Relaxed crystal structures

In2GaF5 (P4/mmm), relaxed in r2SCAN:
{"group": "P4/mmm", "cell": {"a": 6.175, "c": 3.893}, "sites": [["In", "2e", 0, 0.5, 0.5], ["Ga", "1a", 0, 0, 0], ["F", "1b", 0, 0, 0.5], ["F", "4j", 0.2143, 0.2143, 0]]}

TlSn2F5 (P3), relaxed in r2SCAN:
{"group": "P3", "cell": {"a": 7.243, "c": 10.418}, "sites": [["Tl", "1a", 0, 0, 0.0286], ["Tl", "1b", "1/3", "2/3", 0.0147], ["Tl", "1c", "2/3", "1/3", 0], ["Sn", "3d", 0.3412, 0.0027, 0.3298], ["Sn", "3d", 0.6821, 0.0052, 0.6675], ["F", "3d", 0.3607, 0.0069, 0.134], ["F", "3d", 0.6694, -0.0336, 0.859], ["F", "3d", 0.773, -0.0022, 0.2862], ["F", "3d", 0.4341, 0.1082, 0.7059], ["F", "1b", "1/3", "2/3", 0.2835], ["F", "1c", "2/3", "1/3", 0.282], ["F", "1a", 0, 0, 0.6903]]}

Na2AuF5 (Immm), relaxed in r2SCAN:
{"group": "Immm", "cell": {"a": 3.248, "b": 7.309, "c": 9.449}, "sites": [["Na", "4i", 0, 0, 0.3408], ["Au", "2b", 0, 0.5, 0.5], ["F", "2d", 0.5, 0, 0.5], ["F", "8l", 0, 0.3266, 0.3467]]}

Li2AuF5 (I4/mcm), relaxed in r2SCAN:
{"group": "I4/mcm", "cell": {"a": 8.978, "c": 5.828}, "sites": [["Au", "4c", 0, 0, 0], ["Li", "8h", 0.0974, 0.5974, 0], ["F", "4b", 0, 0.5, 0.25], ["F", "16k", 0.1946, 0.0894, 0]]}

Li2AuF5 (C2/c), relaxed in r2SCAN:
{"group": "I2/a", "cell": {"a": 5.855, "b": 8.885, "c": 8.83, "beta": 88.9}, "sites": [["Au", "4a", 0, 0, 0], ["Li", "8f", -0.0051, 0.5978, 0.1001], ["F", "4e", 0.25, 0.5032, 0], ["F", "8f", 0.9355, 0.0947, 0.1923], ["F", "8f", 0.044, 0.1932, 0.9053]]}

Li2AuF5 (I4/mcm), relaxed in HSE06:
{"group": "I4/mcm", "cell": {"a": 9.011, "c": 5.965}, "sites": [["Au", "4c", 0, 0, 0], ["Li", "8h", 0.0967, 0.5967, 0], ["F", "4b", 0, 0.5, 0.25], ["F", "16k", 0.1955, 0.0817, 0]]}

Li2OsF5 (I422), relaxed in r2SCAN:
{"group": "I422", "cell": {"a": 8.937, "c": 5.772}, "sites": [["Os", "4e", 0, 0, 0.1836], ["Li", "8j", 0.0979, 0.5979, 0.25], ["F", "4c", 0, 0.5, 0], ["F", "16k", 0.195, 0.0772, 0.2663]]}

Li2AuF5 (C2/m), relaxed in r2SCAN:
{"group": "C2/m", "cell": {"a": 5.848, "b": 12.704, "c": 6.922, "beta": 115.75}, "sites": [["Au", "4f", 0.25, 0.25, 0.5], ["Li", "4i", 0.1044, 0, 0.1965], ["Li", "4g", 0, 0.4017, 0], ["F", "4i", 0.2493, 0, -0.0032], ["F", "8j", 0.4562, 0.1986, 0.7854], ["F", "8j", 0.3172, 0.3926, 0.6017]]}

Li2AuF5 (I4/m), relaxed in r2SCAN:
{"group": "I4/m", "cell": {"a": 8.647, "c": 5.835}, "sites": [["Au", "2a", 0, 0, 0], ["Au", "2b", 0, 0, 0.5], ["Li", "8h", 0.4053, 0.1059, 0], ["F", "4d", 0, 0.5, 0.25], ["F", "8h", 0.2219, 0.9878, 0], ["F", "8h", 0.3633, 0.3232, 0]]}

Li2AuF5 (P-1), relaxed in r2SCAN:
{"group": "P-1", "cell": {"a": 5.821, "b": 5.989, "c": 6.464, "alpha": 85.26, "beta": 70.97, "gamma": 77.78}, "sites": [["Li", "2i", 0.0662, 0.2878, 0.489], ["Li", "2i", 0.4316, 0.5481, 0.6998], ["Au", "1a", 0, 0, 0], ["Au", "1d", 0.5, 0, 0], ["F", "2i", 0.0461, 0.0234, 0.6885], ["F", "2i", 0.1637, 0.6829, 0.9676], ["F", "2i", 0.2325, 0.525, 0.5203], ["F", "2i", 0.3714, 0.218, 0.2352], ["F", "2i", 0.4356, 0.2356, 0.7939]]}

Li2AuF5 (P21/c), relaxed in r2SCAN:
{"group": "P2_1/c", "cell": {"a": 6.089, "b": 5.97, "c": 5.421, "beta": 110.38}, "sites": [["Au", "2a", 0, 0, 0], ["F", "2d", 0.5, 0, 0.5], ["Li", "4e", 0.4969, 0.2355, 0.2231], ["F", "4e", 0.1541, 0.2833, 0.1068], ["F", "4e", 0.2919, 0.8924, 0.9705]]}

Li2AuF5 (P4/ncc), relaxed in r2SCAN:
{"group": "P4/ncc", "origin": 2, "cell": {"a": 8.848, "c": 5.813}, "sites": [["Au", "4c", 0.25, 0.25, 0.169], ["Li", "8f", 0.8492, 0.1508, 0.25], ["F", "4b", 0.75, 0.25, 0], ["F", "16g", 0.0549, 0.1539, 0.1659]]}
